Relaxed structures from a DFT study of these cases:
- an O vacancy with added 2 F near the interface of amorphous Al2O3 on bixbyite In2O3(001)
- an O vacancy near the interface of amorphous Al2O3 on bixbyite In2O3(001)

They can include metastable forms and reference structures, such as a clean host or a free molecule. Learned potentials proposed many of the starting structures, and made any amorphous part.

A periodic cell (Al44F2In48O137), relaxed in HSE06:
231
Lattice="10.1571 0 0 0 10.1571 0 0 0 26.5713" pbc="T T T"
O 9.553 3.211 0.014
O 6.431 3.984 0.167
O 1.927 4.47 0.256
O 3.851 9.472 0.37
In 2.662 7.767 0.962
In 7.848 2.676 1.133
In 0.074 4.938 1.093
In 0.192 9.82 1.079
In 2.696 2.783 1.248
In 7.595 7.744 1.157
In 5.272 0.561 1.26
In 5.346 5.426 1.286
O 9.301 1.23 2.103
O 1.187 6.424 2.145
O 6.301 9.087 2.138
O 4.179 4.037 2.241
O 3.996 6.79 2.34
O 1.703 9.169 2.418
O 8.726 4.126 2.491
O 6.785 6.338 2.535
O 9.064 8.656 2.478
O 3.653 1.342 2.556
O 6.485 1.725 2.635
O 1.361 3.633 2.688
In 7.821 0.125 3.333
In 2.643 5.245 3.326
In 9.97 2.676 3.689
In 0.483 7.764 3.655
In 5.515 7.769 3.679
In 4.913 2.688 3.771
In 2.659 0.163 3.998
In 7.798 5.234 4.07
O 1.352 1.715 4.838
O 6.444 3.693 4.826
O 9.11 6.818 4.804
O 4.008 8.743 4.757
O 8.745 1.285 4.868
O 3.663 4.152 4.911
O 1.733 6.375 4.882
O 6.79 9.2 4.854
O 6.329 6.454 5.237
O 1.256 9.125 5.209
O 4.1 1.35 5.278
O 9.214 4.049 5.263
In 0.164 0.518 6.227
In 2.694 2.725 6.23
In 7.786 2.717 6.233
In 5.229 4.92 6.24
In 0.166 5.604 6.228
In 2.681 7.8 6.219
In 7.765 7.8 6.212
In 5.237 9.991 6.209
O 6.35 1.388 7.178
O 1.287 4.077 7.205
O 4.112 6.468 7.191
O 9.192 9.145 7.165
O 8.751 6.392 7.548
O 3.656 9.232 7.542
O 1.731 1.309 7.583
O 9.134 1.753 7.637
O 6.815 4.155 7.552
O 1.351 6.842 7.644
O 6.423 8.785 7.614
O 4.042 3.693 7.668
In 7.765 0.199 8.397
In 2.707 5.278 8.43
In 4.882 7.831 8.748
In 0.52 2.736 8.762
In 5.595 2.744 8.773
In 9.974 7.825 8.753
In 2.708 0.212 9.108
In 7.791 5.285 9.087
O 6.441 6.865 9.815
O 6.816 1.332 9.931
O 4.043 1.783 9.931
O 9.146 3.715 9.853
O 1.353 8.809 9.878
O 8.752 9.254 9.909
O 1.741 4.167 9.971
O 3.663 6.43 9.952
O 6.396 4.106 10.293
O 9.225 6.479 10.315
O 4.116 9.208 10.311
O 1.292 1.417 10.351
In 5.219 0.606 11.332
In 7.815 2.757 11.264
In 0.191 4.938 11.278
In 5.278 5.648 11.272
In 7.755 7.843 11.256
In 2.717 7.873 11.285
In 0.143 10.057 11.28
In 2.717 2.746 11.352
O 4.154 4.105 12.176
O 6.332 9.21 12.186
O 9.208 1.428 12.338
O 1.289 6.49 12.315
O 6.451 1.89 12.639
O 8.821 4.159 12.606
O 6.838 6.404 12.565
O 9.12 8.84 12.606
O 1.724 9.261 12.646
O 4.059 6.932 12.675
O 1.406 3.727 12.755
O 3.669 1.398 12.851
In 7.706 0.211 13.424
In 2.753 5.348 13.423
In 0.446 7.835 13.739
In 5.566 7.824 13.84
In 4.965 2.849 13.879
In 10.031 2.796 13.899
In 8.016 5.335 14.121
In 2.619 0.127 14.266
O 4.014 4.499 14.814
O 9.084 7.021 14.837
O 6.99 9.021 14.827
O 4.219 9.107 14.92
O 1.092 1.459 15.014
O 8.685 1.311 15.127
O 6.712 3.743 15.1
O 5.814 1.341 15.232
O 2.057 6.344 15.281
O 6.615 6.409 15.255
O 9.439 4.227 15.353
O 1.077 8.97 15.436
Al 7.245 2.154 15.783
Al 7.814 7.843 15.798
Al 10.146 0.292 15.963
Al 4.823 0.162 16.067
O 3.339 1.133 16.227
Al 5.937 5.001 16.244
O 1.734 3.886 16.356
Al 3.193 5.068 16.357
F 8.97 9.261 16.527
F 4.669 6.266 16.59
Al 1.528 7.415 16.61
Al 1.963 2.118 16.714
Al 0.211 4.823 16.721
O 4.691 3.92 17.094
O 0.049 6.572 17.343
O 7.438 4.963 17.429
O 0.622 1.076 17.465
O 7.219 7.729 17.463
O 7.358 2.053 17.558
O 5.538 9.868 17.602
O 2.544 6.026 17.76
O 1.504 8.581 17.983
Al 8.023 3.531 18.325
O 9.816 3.945 18.274
Al 7.716 6.392 18.436
O 2.467 2.744 18.473
Al 4.197 3.173 18.551
Al 5.846 8.241 18.604
Al 6.53 0.778 18.713
Al 0.207 7.676 18.96
O 4.117 7.878 19.061
Al 0.732 0.603 19.188
Al 1.095 3.518 19.348
Al 2.64 8.72 19.316
O 5.041 1.8 19.419
Al 3.225 6.119 19.387
O 6.283 6.564 19.446
O 4.323 4.578 19.639
O 8.975 6.757 19.649
O 6.771 9.371 19.636
O 9.77 9.38 19.611
O 2.467 0.252 19.741
O 6.996 3.794 19.714
O 7.735 1.345 20.084
O 0.27 2.1 20.098
O 1.681 7.363 20.128
O 1.886 4.832 20.263
Al 6.057 5.148 20.483
Al 8.24 9.726 20.655
Al 3.898 1.011 20.778
Al 6.46 2.469 20.906
O 3.825 6.282 21.2
Al 3.637 4.251 21.402
Al 8.557 6.678 21.399
Al 9.195 2.178 21.483
O 3.057 2.471 21.498
O 5.408 3.943 21.749
Al 1.691 6.143 21.67
O 5.477 1.187 21.761
O 7.282 5.568 21.763
O 7.876 8.291 21.829
O 3.679 9.47 21.782
O 9.17 0.457 22.006
O 7.703 2.853 22.122
O 10.076 6.051 22.074
Al 3.916 7.72 22.241
O 0.097 3.323 22.421
O 2.443 4.637 22.726
Al 1.769 2.826 22.792
O 2.301 7.409 22.865
O 1.467 0.957 22.971
Al 6.925 4.18 23.09
Al 2.899 10.137 23.224
Al 10.133 0.063 23.418
Al 9.992 4.858 23.433
Al 6.912 8.264 23.358
Al 5.702 1.163 23.496
O 5.198 7.663 23.456
O 0.074 8.569 23.995
O 6.861 9.986 24
O 4.081 0.898 24.14
O 6.131 2.704 24.179
O 8.434 4.631 24.171
O 6.116 5.333 24.196
O 7.923 7.349 24.447
O 1.527 3.175 24.569
O 0.828 5.87 24.601
Al 1.716 7.698 24.57
O 2.475 9.338 24.684
O 9.453 1.038 24.796
Al 4.812 6.295 24.91
Al 2.289 4.855 25.146
O 4.069 4.554 25.286
Al 7.489 5.767 25.258
Al 7.897 0.324 25.39
O 3.121 6.793 25.443
Al 9.426 7.748 25.413
Al 0.421 2.24 25.591
Al 5.243 3.259 25.587
Al 3.205 0.464 25.768
O 5.998 6.694 26.296
O 8.587 9.123 26.324
O 4.197 1.995 26.444
O 0.861 8.065 26.352
O 6.928 1.147 26.539
O 1.569 1.174 26.53
O 8.77 6.323 26.556

A periodic cell (Al44F2In48O137), relaxed in HSE06:
231
Lattice="10.1571 0 0 0 10.1571 0 0 0 26.5713" pbc="T T T"
O 9.558 3.194 0.01
O 6.442 3.977 0.166
O 1.93 4.468 0.235
O 3.853 9.461 0.369
In 2.661 7.756 0.952
In 7.851 2.669 1.129
In 0.079 4.933 1.072
In 0.19 9.812 1.075
In 2.694 2.784 1.234
In 7.59 7.737 1.151
In 5.269 0.557 1.257
In 5.339 5.418 1.273
O 9.297 1.224 2.103
O 1.182 6.419 2.139
O 6.299 9.083 2.134
O 4.175 4.035 2.236
O 3.992 6.785 2.334
O 1.7 9.161 2.414
O 3.647 1.342 2.55
O 8.726 4.126 2.483
O 6.774 6.335 2.528
O 9.057 8.652 2.473
O 6.479 1.724 2.632
O 1.358 3.632 2.677
In 7.816 0.124 3.327
In 2.634 5.246 3.317
In 0.475 7.763 3.646
In 9.962 2.683 3.679
In 5.503 7.77 3.669
In 4.905 2.689 3.763
In 2.645 0.169 3.988
In 7.79 5.238 4.058
O 1.34 1.724 4.832
O 6.43 3.703 4.82
O 9.097 6.825 4.8
O 3.996 8.75 4.75
O 6.776 9.209 4.849
O 8.732 1.295 4.864
O 3.651 4.159 4.904
O 1.722 6.38 4.877
O 6.316 6.462 5.23
O 1.241 9.134 5.202
O 4.084 1.359 5.273
O 9.202 4.058 5.258
In 0.148 0.529 6.218
In 2.679 2.737 6.221
In 7.771 2.73 6.223
In 5.212 4.932 6.231
In 0.149 5.618 6.221
In 2.663 7.812 6.209
In 7.747 7.811 6.203
In 5.221 10 6.197
O 6.329 1.404 7.169
O 1.271 4.093 7.199
O 4.093 6.481 7.185
O 9.171 9.161 7.155
O 6.797 4.17 7.548
O 8.732 6.407 7.547
O 3.634 9.249 7.534
O 1.709 1.329 7.577
O 9.115 1.771 7.633
O 1.331 6.859 7.639
O 6.402 8.798 7.608
O 4.022 3.71 7.662
In 7.739 0.221 8.382
In 2.687 5.296 8.421
In 9.951 7.844 8.743
In 4.854 7.851 8.737
In 0.495 2.763 8.751
In 5.576 2.764 8.765
In 2.685 0.236 9.098
In 7.766 5.306 9.083
O 6.407 6.882 9.808
O 6.793 1.358 9.927
O 4.015 1.813 9.926
O 9.122 3.741 9.852
O 3.635 6.452 9.948
O 1.321 8.838 9.87
O 8.721 9.278 9.89
O 1.715 4.198 9.969
O 1.269 1.454 10.341
O 6.366 4.131 10.292
O 9.196 6.509 10.319
O 4.086 9.232 10.303
In 7.702 7.873 11.231
In 0.098 10.11 11.248
In 5.187 0.637 11.321
In 2.693 2.784 11.349
In 7.788 2.79 11.265
In 0.164 4.963 11.277
In 5.243 5.668 11.275
In 2.687 7.897 11.273
O 4.124 4.135 12.197
O 6.287 9.238 12.18
O 9.178 1.467 12.338
O 1.259 6.514 12.326
O 6.415 1.921 12.633
O 8.794 4.195 12.611
O 6.806 6.434 12.567
O 9.048 8.9 12.564
O 1.677 9.297 12.619
O 4.013 6.952 12.674
O 3.641 1.432 12.843
O 1.389 3.767 12.759
In 7.652 0.253 13.418
In 2.722 5.382 13.468
In 0.348 7.89 13.639
In 5.535 7.837 13.826
In 10.017 2.843 13.91
In 4.939 2.884 13.883
In 7.993 5.357 14.144
In 2.593 0.158 14.235
O 4.036 4.564 14.839
O 9.052 7.073 14.825
O 6.948 9.047 14.824
O 4.178 9.109 14.889
O 1.048 1.454 14.987
O 8.642 1.344 15.122
O 6.702 3.757 15.094
O 5.775 1.355 15.226
O 6.565 6.427 15.266
O 9.461 4.294 15.353
O 2.018 6.333 15.379
O 0.969 9.001 15.367
Al 7.2 2.169 15.79
Al 7.768 7.868 15.797
Al 10.074 0.343 15.941
Al 4.801 0.145 16.05
O 3.302 1.094 16.199
O 1.742 3.818 16.265
Al 5.9 5.001 16.252
Al 3.175 5.026 16.411
Al 1.313 7.55 16.456
F 8.923 9.296 16.528
Al 1.951 2.092 16.71
Al 0.297 4.848 16.716
F 4.625 6.241 16.699
O 4.705 3.861 17.088
O 0.006 6.605 17.32
O 7.422 4.955 17.423
O 0.604 1.058 17.454
O 7.209 7.72 17.465
O 7.356 2.049 17.556
O 5.519 9.85 17.589
O 2.461 5.676 17.905
O 1.524 8.525 17.927
Al 8.042 3.531 18.31
O 9.844 3.964 18.258
Al 7.724 6.381 18.428
O 2.463 2.715 18.462
Al 4.193 3.159 18.56
Al 5.836 8.21 18.602
Al 6.519 0.759 18.706
Al 0.221 7.646 18.949
O 4.104 7.809 19.026
Al 0.736 0.608 19.188
Al 1.122 3.543 19.338
Al 2.642 8.679 19.27
O 5.037 1.776 19.417
Al 3.232 6.056 19.415
O 6.296 6.543 19.452
O 8.985 6.738 19.643
O 6.758 9.348 19.626
O 9.787 9.363 19.59
O 2.471 0.211 19.718
O 7.027 3.772 19.716
O 4.354 4.538 19.673
O 7.734 1.313 20.069
O 0.28 2.112 20.09
O 1.685 7.33 20.107
O 1.912 4.769 20.374
Al 6.079 5.118 20.484
Al 8.243 9.712 20.637
Al 3.91 0.984 20.778
Al 6.486 2.443 20.905
O 3.822 6.264 21.217
Al 3.653 4.221 21.438
Al 8.567 6.665 21.392
Al 9.228 2.172 21.493
O 3.076 2.439 21.521
Al 1.707 6.124 21.691
O 5.495 1.165 21.758
O 5.435 3.92 21.766
O 7.299 5.551 21.764
O 7.885 8.28 21.82
O 3.688 9.457 21.78
O 9.185 0.443 21.99
O 7.727 2.834 22.122
O 10.086 6.038 22.074
Al 3.921 7.709 22.243
O 0.121 3.311 22.446
Al 1.79 2.8 22.815
O 2.498 4.611 22.81
O 2.303 7.405 22.864
O 1.469 0.933 22.963
Al 6.928 4.161 23.088
Al 2.903 10.122 23.221
Al 10.136 0.043 23.41
Al 9.982 4.851 23.433
Al 6.92 8.252 23.35
Al 5.707 1.147 23.494
O 5.206 7.654 23.451
O 0.075 8.55 23.991
O 6.869 9.972 23.997
O 4.087 0.88 24.139
O 6.139 2.686 24.181
O 8.432 4.614 24.175
O 6.117 5.321 24.191
O 7.927 7.334 24.441
O 1.561 3.119 24.59
O 0.832 5.843 24.594
Al 1.719 7.684 24.572
O 2.473 9.329 24.684
O 9.457 1.019 24.79
Al 4.817 6.285 24.908
Al 2.305 4.819 25.107
O 4.088 4.547 25.319
Al 7.488 5.754 25.255
Al 7.899 0.312 25.387
O 3.13 6.79 25.431
Al 9.426 7.736 25.409
Al 0.424 2.213 25.595
Al 5.256 3.243 25.59
Al 3.205 0.451 25.767
O 6.005 6.688 26.292
O 0.861 8.048 26.346
O 8.588 9.112 26.321
O 4.199 1.982 26.441
O 1.566 1.149 26.542
O 6.931 1.137 26.537
O 8.771 6.313 26.552
